Relaxed structures: Im-3m Nb(110) on C2/m In2Ge2O7(110)

7 cells of Nb(110) on 2 of In2Ge2O7(110), with [1-1-3] along [1-10]; the film is strained by +2.0% and −1.2% in the plane and −0.8% along its normal. The learned potential PET-MAD placed the film on the substrate, for up to three pairs of terminations. DFT then relaxed up to 6 Å on each side of the interface, with the rest of the substrate held and the rest of the film rigid, and the same atoms of each slab alone.

The interface (Ge16In16Nb35O56), relaxed in r2SCAN+rVV10:
123
Lattice="-0.714 5.485 0 -9.877 0 0 0 0 44.8" pbc="T T F"
O -10.051 2.613 6.81
O -5.112 2.613 6.81
O -6.907 0.142 7.069
O -1.969 0.142 7.069
In -8.619 3.894 7.591
In -3.681 3.894 7.591
Ge -6.082 1.515 7.79
Ge -1.144 1.515 7.79
O -7.251 2.593 8.615
O -2.313 2.593 8.615
O -9.908 0.961 9.025
O -4.97 0.961 9.025
O -9.264 4.074 9.562
O -4.325 4.074 9.562
Ge -10.187 5.358 10.313
Ge -5.248 5.358 10.313
In -7.81 2.867 10.685
In -2.872 2.867 10.685
O -6.653 4.682 11.113
O -1.715 4.682 11.113
O -8.535 0.969 11.313
O -3.597 0.969 11.313
O -6.374 2.071 12.197
O -1.435 2.071 12.197
O -9.011 3.906 12.182
O -4.072 3.906 12.182
In -7.08 0.142 12.723
In -2.142 0.142 12.723
Ge -5.402 3.225 13.099
Ge -0.464 3.225 13.099
O -6.374 4.422 13.942
O -1.435 4.422 13.942
O -9.55 2.309 14.332
O -4.611 2.309 14.332
O -7.787 0.197 14.723
O -2.849 0.197 14.723
Ge -8.759 1.394 15.566
Ge -3.82 1.394 15.566
In -7.08 4.477 15.941
In -2.142 4.477 15.941
O -5.151 0.713 16.483
O -0.212 0.713 16.483
O -7.787 2.547 16.468
O -2.849 2.547 16.468
O -7.582 0.009 17.432
O -2.644 0.009 17.432
O -5.66 3.659 17.447
O -0.721 3.659 17.447
In -6.366 1.73 17.974
In -1.428 1.73 17.974
Ge -9.627 4.813 18.349
Ge -4.688 4.813 18.349
O -9.884 0.525 19.192
O -4.946 0.525 19.192
O -8.836 3.897 19.583
O -3.897 3.897 19.583
O -7.073 1.784 19.973
O -2.135 1.784 19.973
Ge -8.045 2.982 20.816
Ge -3.106 2.982 20.816
In -5.652 0.58 21.192
In -0.714 0.58 21.192
O -9.375 2.301 21.733
O -4.436 2.301 21.733
O -7.073 4.135 21.718
O -2.135 4.135 21.718
O -1.935 1.607 22.665
O -6.863 1.512 22.791
O -9.863 5.27 22.842
O -4.943 5.257 22.846
In -5.724 3.317 23.201
In -0.704 3.33 23.168
Ge -3.282 1.028 23.607
Ge -8.198 0.927 23.777
O -4.268 2.256 24.388
O -9.27 2.151 24.49
O -2.339 0.496 25.047
O -6.692 3.196 25.139
O -1.586 3.553 25.114
O -7.395 0.186 25.206
Ge -2.806 4.493 25.913
Ge -7.665 4.249 26.121
In -5.193 1.941 26.291
In -0.568 2.018 26.307
O -4.215 3.857 26.69
O -8.99 3.853 27.291
O -6.564 4.556 27.539
O -2.181 4.984 27.533
Nb -4.589 0.464 28.737
Nb -3.417 3.6 28.762
Nb -1.773 1.256 28.862
Nb -8.905 2.133 28.853
Nb -6.217 2.848 28.919
Nb -0.71 4.399 28.937
Nb -8.01 5.309 28.939
Nb -3.988 2.041 31.129
Nb -9.44 0.506 31.196
Nb -6.71 1.306 31.208
Nb -1.283 2.853 31.183
Nb -8.423 3.647 31.185
Nb -5.695 4.42 31.159
Nb -2.998 5.182 31.17
Nb -4.494 0.497 33.46
Nb -1.773 1.281 33.46
Nb -8.931 2.064 33.46
Nb -6.21 2.848 33.46
Nb -3.49 3.631 33.46
Nb -0.771 4.415 33.46
Nb -7.928 5.199 33.46
Nb -9.434 0.495 35.79
Nb -6.714 1.278 35.79
Nb -3.994 2.062 35.79
Nb -1.274 2.846 35.79
Nb -8.431 3.629 35.79
Nb -5.711 4.413 35.79
Nb -2.991 5.196 35.79
Nb -4.497 0.492 38
Nb -1.777 1.276 38
Nb -8.934 2.059 38
Nb -6.214 2.843 38
Nb -3.494 3.626 38
Nb -0.774 4.41 38
Nb -7.931 5.194 38

The strained slab of Im-3m Nb(110) alone (Nb35), relaxed in r2SCAN+rVV10:
35
Lattice="-0.714 5.485 0 -9.877 0 0 0 0 22.4" pbc="T T F"
Nb -4.488 0.501 6.666
Nb -1.768 1.284 6.666
Nb -8.925 2.068 6.666
Nb -6.205 2.852 6.666
Nb -3.485 3.635 6.666
Nb -0.765 4.419 6.666
Nb -7.922 5.202 6.666
Nb -9.426 0.502 8.89
Nb -6.706 1.286 8.89
Nb -3.986 2.069 8.89
Nb -1.266 2.853 8.89
Nb -8.423 3.636 8.89
Nb -5.703 4.42 8.89
Nb -2.983 5.204 8.89
Nb -4.487 0.503 11.198
Nb -1.767 1.286 11.198
Nb -8.924 2.07 11.198
Nb -6.204 2.853 11.198
Nb -3.484 3.637 11.198
Nb -0.764 4.421 11.198
Nb -7.921 5.204 11.198
Nb -9.427 0.5 13.528
Nb -6.707 1.284 13.528
Nb -3.987 2.068 13.528
Nb -1.267 2.851 13.528
Nb -8.424 3.635 13.528
Nb -5.704 4.418 13.528
Nb -2.984 5.202 13.528
Nb -4.49 0.498 15.738
Nb -1.77 1.281 15.738
Nb -8.928 2.065 15.738
Nb -6.207 2.848 15.738
Nb -3.487 3.632 15.738
Nb -0.767 4.415 15.738
Nb -7.925 5.199 15.738
